Relaxed structures: I41/amd Sn(100) on Pnma Ir3Si4(100)

6 cells of Sn(100) on 5 of Ir3Si4(100), with [010] along [001]; the film is strained by −0.8% and −3.4% in the plane and +1.4% along its normal. The learned potential PET-MAD placed the film on the substrate, for up to three pairs of terminations. DFT then relaxed up to 6 Å on each side of the interface, with the rest of the substrate held and the rest of the film rigid, and the same atoms of each slab alone.

The interface (Ir60Si80Sn48), relaxed in r2SCAN+rVV10:
188
Lattice="0 5.7901 0 -18.4551 0 0 0 0 43.2" pbc="T T F"
Si -17.536 0.451 7.035
Si -13.845 0.451 7.035
Si -10.154 0.451 7.035
Si -6.463 0.451 7.035
Si -2.772 0.451 7.035
Si -15.69 3.456 7.944
Si -11.999 3.456 7.944
Si -8.308 3.456 7.944
Si -4.617 3.456 7.944
Si -0.926 3.456 7.944
Ir -15.691 5.743 8.518
Ir -12 5.743 8.518
Ir -8.309 5.743 8.518
Ir -4.618 5.743 8.518
Ir -0.927 5.743 8.518
Ir -17.537 2.203 8.595
Ir -13.846 2.203 8.595
Ir -10.155 2.203 8.595
Ir -6.464 2.203 8.595
Ir -2.773 2.203 8.595
Si -17.537 4.491 9.53
Si -13.845 4.491 9.53
Si -10.155 4.491 9.53
Si -6.463 4.491 9.53
Si -2.772 4.491 9.53
Si -15.69 1.642 10.313
Si -11.999 1.642 10.313
Si -8.308 1.642 10.313
Si -4.617 1.642 10.313
Si -0.926 1.642 10.313
Ir -17.537 2.914 11.375
Ir -13.846 2.914 11.375
Ir -10.155 2.914 11.375
Ir -6.464 2.914 11.375
Ir -2.773 2.914 11.375
Ir -15.689 5.169 11.368
Ir -11.998 5.169 11.368
Ir -8.307 5.169 11.368
Ir -4.616 5.169 11.368
Ir -0.925 5.169 11.368
Si -17.534 0.644 11.937
Si -13.843 0.644 11.937
Si -10.152 0.644 11.937
Si -6.461 0.644 11.937
Si -2.77 0.644 11.937
Si -15.687 3.342 12.946
Si -11.996 3.342 12.946
Si -8.305 3.342 12.946
Si -4.614 3.342 12.946
Si -0.923 3.342 12.946
Si -15.687 0.152 13.72
Si -11.996 0.152 13.72
Si -8.305 0.152 13.72
Si -4.614 0.152 13.72
Si -0.923 0.152 13.72
Ir -17.532 1.764 14.065
Ir -13.841 1.764 14.065
Ir -10.15 1.764 14.065
Ir -6.459 1.764 14.065
Ir -2.768 1.764 14.065
Ir -15.687 4.026 15.249
Ir -11.996 4.026 15.249
Ir -8.305 4.026 15.249
Ir -4.614 4.026 15.249
Ir -0.923 4.026 15.249
Si -17.532 5.638 15.594
Si -13.841 5.638 15.594
Si -10.15 5.638 15.594
Si -6.459 5.638 15.594
Si -2.768 5.638 15.594
Si -17.532 2.448 16.368
Si -13.841 2.448 16.368
Si -10.15 2.448 16.368
Si -6.459 2.448 16.368
Si -2.768 2.448 16.368
Si -15.687 5.144 17.366
Si -11.996 5.144 17.366
Si -8.305 5.144 17.366
Si -4.614 5.144 17.366
Si -0.923 5.144 17.366
Ir -17.532 0.62 17.939
Ir -13.841 0.62 17.939
Ir -10.15 0.62 17.939
Ir -6.459 0.62 17.939
Ir -2.768 0.62 17.939
Ir -15.687 2.897 17.979
Ir -11.996 2.897 17.979
Ir -8.305 2.897 17.979
Ir -4.614 2.897 17.979
Ir -0.923 2.897 17.979
Si -17.532 4.149 18.995
Si -13.841 4.149 18.995
Si -10.15 4.149 18.995
Si -6.459 4.149 18.995
Si -2.768 4.149 18.995
Si -15.682 1.253 19.756
Si -11.994 1.252 19.76
Si -8.312 1.258 19.759
Si -4.621 1.256 19.757
Si -0.923 1.257 19.76
Ir -2.777 0.001 20.778
Ir -15.681 3.511 20.805
Ir -11.995 3.506 20.802
Ir -8.309 3.517 20.807
Ir -4.627 3.523 20.797
Ir -0.927 3.521 20.804
Ir -17.526 5.787 20.762
Ir -13.841 5.78 20.763
Ir -10.15 5.782 20.778
Ir -6.47 5.787 20.766
Si -17.53 2.25 21.375
Si -13.839 2.236 21.385
Si -10.148 2.241 21.398
Si -6.466 2.241 21.379
Si -2.781 2.257 21.376
Si -15.683 5.339 22.397
Si -11.988 5.353 22.38
Si -8.304 5.356 22.399
Si -4.629 5.366 22.381
Si -0.93 5.384 22.376
Si -15.677 2.713 23.138
Si -11.997 2.729 23.142
Si -8.28 2.757 23.142
Si -4.65 2.785 23.13
Si -0.932 2.752 23.124
Ir -17.562 1.176 23.477
Ir -13.825 1.165 23.496
Ir -10.126 1.213 23.527
Ir -6.447 1.202 23.498
Ir -2.797 1.262 23.515
Ir -15.691 4.606 24.643
Ir -12.018 4.619 24.598
Ir -0.868 4.644 24.587
Ir -4.694 4.681 24.64
Ir -8.246 4.653 24.652
Si -17.547 3.149 24.891
Si -10.148 3.244 24.88
Si -2.769 3.31 24.868
Si -13.836 3.108 24.97
Si -6.46 3.124 25.004
Sn -13.842 0.21 26.094
Sn -17.286 0.53 26.118
Sn -9.803 0.637 26.213
Sn -3.312 0.71 26.15
Sn -6.557 0.52 26.263
Sn -8.434 3.184 27.224
Sn -4.519 3.28 27.185
Sn -1.254 3.537 27.295
Sn -16.358 3.275 27.352
Sn -11.36 4.208 27.383
Sn -1.084 0.627 27.977
Sn -13.583 2.322 27.964
Sn -5.89 0.772 29.316
Sn -5.278 3.704 30.171
Sn -11.849 1.091 30.346
Sn -17.47 3.82 30.281
Sn -8.303 3.837 30.264
Sn -3.046 0.852 30.375
Sn -15.059 0.995 30.376
Sn -2.157 3.737 30.353
Sn -14.389 3.941 30.428
Sn -11.322 4.005 30.437
Sn -18.078 0.929 30.504
Sn -8.723 0.942 30.505
Sn -16.017 0.944 33.307
Sn -12.942 0.944 33.307
Sn -9.866 0.944 33.307
Sn -6.79 0.944 33.307
Sn -3.714 0.944 33.307
Sn -0.638 0.944 33.307
Sn -16.806 3.841 33.308
Sn -13.73 3.841 33.308
Sn -10.654 3.841 33.308
Sn -7.578 3.841 33.308
Sn -4.503 3.841 33.308
Sn -1.427 3.841 33.308
Sn -18.383 0.949 36.234
Sn -15.307 0.949 36.234
Sn -12.231 0.949 36.234
Sn -9.155 0.949 36.234
Sn -6.08 0.949 36.234
Sn -3.004 0.949 36.234
Sn -17.531 3.844 36.234
Sn -14.455 3.844 36.234
Sn -11.379 3.844 36.234
Sn -8.303 3.844 36.234
Sn -5.228 3.844 36.234
Sn -2.152 3.844 36.234

The strained slab of I41/amd Sn(100) alone (Sn48), relaxed in r2SCAN+rVV10:
48
Lattice="0 5.7901 0 -18.4551 0 0 0 0 22.4" pbc="T T F"
Sn -16.012 0.944 6.725
Sn -12.937 0.944 6.724
Sn -9.861 0.944 6.723
Sn -6.785 0.944 6.725
Sn -3.709 0.944 6.724
Sn -0.633 0.944 6.723
Sn -16.762 3.839 6.719
Sn -13.687 3.839 6.717
Sn -10.611 3.839 6.72
Sn -7.535 3.839 6.719
Sn -4.459 3.839 6.718
Sn -1.383 3.839 6.72
Sn -16.86 3.843 9.65
Sn -13.784 3.843 9.648
Sn -7.633 3.843 9.649
Sn -4.557 3.843 9.648
Sn -15.912 0.949 9.653
Sn -12.836 0.949 9.653
Sn -9.76 0.949 9.651
Sn -6.684 0.949 9.653
Sn -3.608 0.949 9.653
Sn -0.533 0.949 9.651
Sn -10.709 3.843 9.65
Sn -1.481 3.843 9.65
Sn -15.988 0.947 12.674
Sn -12.912 0.947 12.674
Sn -9.836 0.947 12.674
Sn -6.761 0.947 12.674
Sn -3.685 0.947 12.674
Sn -0.609 0.947 12.674
Sn -16.777 3.844 12.676
Sn -13.701 3.844 12.676
Sn -10.625 3.844 12.676
Sn -7.549 3.844 12.676
Sn -4.473 3.844 12.676
Sn -1.397 3.844 12.676
Sn -18.354 0.952 15.601
Sn -15.278 0.952 15.601
Sn -12.202 0.952 15.601
Sn -9.126 0.952 15.601
Sn -6.05 0.952 15.601
Sn -2.974 0.952 15.601
Sn -17.502 3.846 15.601
Sn -14.426 3.846 15.601
Sn -11.35 3.846 15.601
Sn -8.274 3.846 15.601
Sn -5.198 3.846 15.601
Sn -2.122 3.846 15.601

The interface (Ir60Si80Sn48), relaxed in r2SCAN+rVV10:
188
Lattice="0 5.7901 0 -18.4551 0 0 0 0 43.2" pbc="T T F"
Si -15.692 1.752 7.055
Si -12.001 1.752 7.055
Si -8.31 1.752 7.055
Si -4.619 1.752 7.055
Si -0.928 1.752 7.055
Ir -15.695 5.164 7.939
Ir -12.004 5.164 7.939
Ir -8.313 5.164 7.939
Ir -4.622 5.164 7.939
Ir -0.931 5.164 7.939
Ir -17.538 2.943 7.987
Ir -13.847 2.943 7.987
Ir -10.156 2.943 7.987
Ir -6.465 2.943 7.987
Ir -2.774 2.943 7.987
Si -17.54 0.625 8.38
Si -13.849 0.625 8.38
Si -10.158 0.625 8.38
Si -6.467 0.625 8.38
Si -2.776 0.625 8.38
Si -15.69 3.32 9.511
Si -11.999 3.32 9.511
Si -8.308 3.32 9.511
Si -4.617 3.32 9.511
Si -0.926 3.32 9.511
Si -15.689 0.152 10.225
Si -11.998 0.152 10.225
Si -8.307 0.152 10.225
Si -4.616 0.152 10.225
Si -0.925 0.152 10.225
Ir -17.534 1.72 10.615
Ir -13.843 1.72 10.615
Ir -10.152 1.72 10.615
Ir -6.461 1.72 10.615
Ir -2.77 1.72 10.615
Ir -15.688 4.027 11.79
Ir -11.997 4.027 11.79
Ir -8.306 4.027 11.79
Ir -4.615 4.027 11.79
Ir -0.924 4.027 11.79
Si -17.532 5.638 12.135
Si -13.841 5.638 12.135
Si -10.15 5.638 12.135
Si -6.459 5.638 12.135
Si -2.768 5.638 12.135
Si -17.532 2.448 12.909
Si -13.841 2.448 12.909
Si -10.15 2.448 12.909
Si -6.459 2.448 12.909
Si -2.768 2.448 12.909
Si -15.687 5.144 13.907
Si -11.996 5.144 13.907
Si -8.305 5.144 13.907
Si -4.614 5.144 13.907
Si -0.923 5.144 13.907
Ir -17.532 0.62 14.479
Ir -13.841 0.62 14.479
Ir -10.15 0.62 14.479
Ir -6.459 0.62 14.479
Ir -2.768 0.62 14.479
Ir -15.687 2.897 14.52
Ir -11.996 2.897 14.52
Ir -8.305 2.897 14.52
Ir -4.614 2.897 14.52
Ir -0.923 2.897 14.52
Si -17.532 4.149 15.536
Si -13.841 4.149 15.536
Si -10.15 4.149 15.536
Si -6.459 4.149 15.536
Si -2.768 4.149 15.536
Si -15.687 1.254 16.289
Si -11.996 1.254 16.289
Si -8.305 1.254 16.289
Si -4.614 1.254 16.289
Si -0.923 1.254 16.289
Ir -17.532 0.002 17.305
Ir -13.841 0.002 17.305
Ir -10.15 0.002 17.305
Ir -6.459 0.002 17.305
Ir -2.768 0.002 17.305
Ir -15.687 3.515 17.346
Ir -11.996 3.515 17.346
Ir -8.305 3.515 17.346
Ir -4.614 3.515 17.346
Ir -0.923 3.515 17.346
Si -17.532 2.249 17.918
Si -13.841 2.249 17.918
Si -10.15 2.249 17.918
Si -6.459 2.249 17.918
Si -2.768 2.249 17.918
Si -15.687 5.343 18.916
Si -11.996 5.343 18.916
Si -8.305 5.343 18.916
Si -4.614 5.343 18.916
Si -0.923 5.343 18.916
Si -15.682 2.741 19.692
Si -12.001 2.746 19.692
Si -8.304 2.742 19.696
Si -4.611 2.736 19.694
Si -0.915 2.736 19.693
Ir -17.525 1.131 20.036
Ir -13.838 1.14 20.04
Ir -10.152 1.141 20.033
Ir -6.46 1.139 20.04
Ir -2.757 1.133 20.039
Ir -15.681 4.636 21.208
Ir -8.308 4.649 21.214
Ir -4.608 4.625 21.212
Ir -0.913 4.627 21.215
Ir -12.004 4.654 21.207
Si -17.512 3.047 21.582
Si -13.841 3.058 21.591
Si -10.163 3.074 21.564
Si -6.458 3.064 21.584
Si -2.76 3.053 21.58
Si -17.495 0.44 22.338
Si -10.166 0.437 22.315
Si -2.741 0.43 22.331
Si -13.83 0.47 22.345
Si -6.452 0.471 22.34
Si -4.604 3.513 23.406
Si -0.894 3.523 23.396
Si -15.668 3.554 23.411
Si -11.998 3.569 23.4
Si -8.323 3.561 23.395
Ir -15.641 0.028 23.913
Ir -11.985 0.034 23.913
Ir -8.322 0.028 23.918
Ir -4.601 0.019 23.875
Ir -17.507 2.277 23.947
Ir -10.16 2.295 23.876
Ir -6.489 2.305 23.933
Ir -2.74 2.26 23.918
Ir -0.874 5.781 23.921
Ir -13.828 2.306 23.977
Si -6.456 4.632 24.815
Si -2.736 4.568 24.814
Si -17.468 4.554 24.913
Si -13.816 4.569 24.939
Si -10.167 4.599 24.899
Sn -8.458 1.573 26.027
Sn -0.738 1.585 26.048
Sn -12.27 1.518 26.12
Sn -15.659 1.572 26.11
Sn -4.24 0.635 26.44
Sn -6.063 3.049 26.958
Sn -2.987 3.391 27.182
Sn -10.385 3.446 27.277
Sn -16.347 4.353 27.44
Sn -13.349 5.024 27.684
Sn -7.019 5.691 27.961
Sn -0.725 5.234 28.059
Sn -6.539 3.246 30.16
Sn -12.761 3.312 30.226
Sn -9.608 3.33 30.222
Sn -3.479 3.358 30.232
Sn -5.412 0.425 30.343
Sn -14.678 0.457 30.254
Sn -11.633 0.458 30.278
Sn -2.426 0.506 30.295
Sn -15.842 3.311 30.253
Sn -17.666 0.507 30.362
Sn -8.678 0.451 30.365
Sn -0.433 3.253 30.404
Sn -17.23 0.428 33.279
Sn -14.154 0.428 33.279
Sn -11.078 0.428 33.279
Sn -8.002 0.428 33.279
Sn -4.927 0.428 33.279
Sn -1.851 0.428 33.279
Sn -16.442 3.321 33.277
Sn -13.366 3.321 33.277
Sn -10.29 3.321 33.277
Sn -7.214 3.321 33.277
Sn -4.138 3.321 33.277
Sn -1.062 3.321 33.277
Sn -17.955 0.431 36.204
Sn -14.879 0.431 36.204
Sn -11.803 0.431 36.204
Sn -8.727 0.431 36.204
Sn -5.652 0.431 36.204
Sn -2.576 0.431 36.204
Sn -15.731 3.326 36.204
Sn -12.655 3.326 36.204
Sn -9.579 3.326 36.204
Sn -6.504 3.326 36.204
Sn -3.428 3.326 36.204
Sn -0.352 3.326 36.204

The interface (Ir60Si80Sn48), relaxed in r2SCAN+rVV10:
188
Lattice="0 5.7901 0 -18.4551 0 0 0 0 43.2" pbc="T T F"
Si -15.686 2.576 7.147
Si -11.995 2.576 7.147
Si -8.304 2.576 7.147
Si -4.613 2.576 7.147
Si -0.922 2.576 7.147
Ir -17.533 1.188 7.486
Ir -13.842 1.188 7.486
Ir -10.151 1.188 7.486
Ir -6.46 1.188 7.486
Ir -2.769 1.188 7.486
Ir -15.688 4.546 8.542
Ir -11.997 4.546 8.542
Ir -8.306 4.546 8.542
Ir -4.615 4.546 8.542
Ir -0.924 4.546 8.542
Si -17.534 3.057 8.881
Si -13.842 3.057 8.881
Si -10.152 3.057 8.881
Si -6.46 3.057 8.881
Si -2.769 3.057 8.881
Si -17.531 0.388 9.65
Si -13.84 0.388 9.65
Si -10.149 0.388 9.65
Si -6.458 0.388 9.65
Si -2.767 0.388 9.65
Si -15.686 3.535 10.649
Si -11.994 3.535 10.649
Si -8.303 3.535 10.649
Si -4.612 3.535 10.649
Si -0.921 3.535 10.649
Ir -17.533 2.257 11.234
Ir -13.842 2.257 11.234
Ir -10.151 2.257 11.234
Ir -6.46 2.257 11.234
Ir -2.769 2.257 11.234
Ir -15.689 0.01 11.272
Ir -11.998 0.01 11.272
Ir -8.307 0.01 11.272
Ir -4.616 0.01 11.272
Ir -0.925 0.01 11.272
Si -17.532 4.536 12.278
Si -13.841 4.536 12.278
Si -10.15 4.536 12.278
Si -6.459 4.536 12.278
Si -2.768 4.536 12.278
Si -15.687 1.641 13.031
Si -11.996 1.641 13.031
Si -8.305 1.641 13.031
Si -4.614 1.641 13.031
Si -0.923 1.641 13.031
Ir -17.532 2.893 14.047
Ir -13.841 2.893 14.047
Ir -10.15 2.893 14.047
Ir -6.459 2.893 14.047
Ir -2.768 2.893 14.047
Ir -15.687 5.17 14.088
Ir -11.996 5.17 14.088
Ir -8.305 5.17 14.088
Ir -4.614 5.17 14.088
Ir -0.923 5.17 14.088
Si -17.532 0.646 14.66
Si -13.841 0.646 14.66
Si -10.15 0.646 14.66
Si -6.459 0.646 14.66
Si -2.768 0.646 14.66
Si -15.687 3.342 15.658
Si -11.996 3.342 15.658
Si -8.305 3.342 15.658
Si -4.614 3.342 15.658
Si -0.923 3.342 15.658
Si -15.687 0.152 16.432
Si -11.996 0.152 16.432
Si -8.305 0.152 16.432
Si -4.614 0.152 16.432
Si -0.923 0.152 16.432
Ir -17.532 1.764 16.777
Ir -13.841 1.764 16.777
Ir -10.15 1.764 16.777
Ir -6.459 1.764 16.777
Ir -2.768 1.764 16.777
Ir -15.687 4.026 17.961
Ir -11.996 4.026 17.961
Ir -8.305 4.026 17.961
Ir -4.614 4.026 17.961
Ir -0.923 4.026 17.961
Si -17.532 5.638 18.306
Si -13.841 5.638 18.306
Si -10.15 5.638 18.306
Si -6.459 5.638 18.306
Si -2.768 5.638 18.306
Si -17.532 2.448 19.081
Si -13.841 2.448 19.081
Si -10.15 2.448 19.081
Si -6.459 2.448 19.081
Si -2.768 2.448 19.081
Si -15.692 5.137 20.105
Si -12.002 5.143 20.094
Si -8.302 5.148 20.09
Si -4.607 5.147 20.094
Si -0.916 5.139 20.104
Ir -10.152 0.614 20.634
Ir -6.45 0.619 20.638
Ir -2.76 0.619 20.64
Ir -12.003 2.879 20.639
Ir -8.305 2.885 20.631
Ir -17.537 0.612 20.674
Ir -13.849 0.61 20.654
Ir -15.689 2.88 20.667
Ir -4.608 2.898 20.692
Ir -0.906 2.894 20.718
Si -6.467 4.141 21.724
Si -2.761 4.135 21.729
Si -13.837 4.154 21.737
Si -10.159 4.151 21.702
Si -17.517 4.149 21.774
Si -15.646 1.34 22.544
Si -4.668 1.311 22.494
Si -0.869 1.289 22.527
Si -11.992 1.353 22.526
Si -8.338 1.357 22.489
Ir -2.79 0.038 23.449
Ir -15.632 3.574 23.443
Ir -11.973 3.589 23.383
Ir -8.351 3.582 23.379
Ir -17.475 0.056 23.549
Ir -13.811 0.078 23.505
Ir -10.147 0.084 23.452
Ir -6.517 0.067 23.454
Ir -4.679 3.538 23.506
Ir -0.876 3.527 23.547
Si -2.79 2.284 24.146
Si -17.412 2.304 24.325
Si -13.772 2.346 24.291
Si -10.161 2.343 24.278
Si -6.59 2.314 24.282
Si -11.944 5.336 24.921
Si -8.346 5.346 24.901
Si -4.677 5.505 24.867
Si -0.945 5.506 24.902
Si -15.614 5.305 25.012
Sn -4.354 3.025 26.352
Sn -1.188 3.035 26.382
Sn -13.521 2.448 27.04
Sn -10.372 2.472 27.037
Sn -7.299 2.46 27.046
Sn -16.621 2.354 27.056
Sn -14.125 5.341 27.316
Sn -11.009 5.362 27.399
Sn -4.712 0.099 27.483
Sn -1.626 0.193 27.468
Sn -17.178 5.23 27.534
Sn -7.869 5.345 27.458
Sn -12.851 2.426 30.02
Sn -6.615 2.418 29.967
Sn -9.751 2.451 30.019
Sn -0.559 2.344 30.072
Sn -15.948 2.395 30.097
Sn -3.592 2.36 30.08
Sn -15.227 5.301 30.104
Sn -12.12 5.328 30.152
Sn -9.031 5.346 30.22
Sn -18.306 5.229 30.313
Sn -2.886 5.229 30.321
Sn -5.947 5.294 30.266
Sn -16.529 2.372 33.099
Sn -13.453 2.372 33.099
Sn -10.377 2.372 33.099
Sn -7.301 2.372 33.099
Sn -4.225 2.372 33.099
Sn -1.149 2.372 33.099
Sn -17.317 5.269 33.101
Sn -14.241 5.269 33.101
Sn -11.165 5.269 33.101
Sn -8.089 5.269 33.101
Sn -5.013 5.269 33.101
Sn -1.938 5.269 33.101
Sn -15.818 2.377 36.026
Sn -12.742 2.377 36.026
Sn -9.666 2.377 36.026
Sn -6.591 2.377 36.026
Sn -3.515 2.377 36.026
Sn -0.439 2.377 36.026
Sn -18.042 5.272 36.026
Sn -14.966 5.272 36.026
Sn -11.89 5.272 36.026
Sn -8.814 5.272 36.026
Sn -5.739 5.272 36.026
Sn -2.663 5.272 36.026
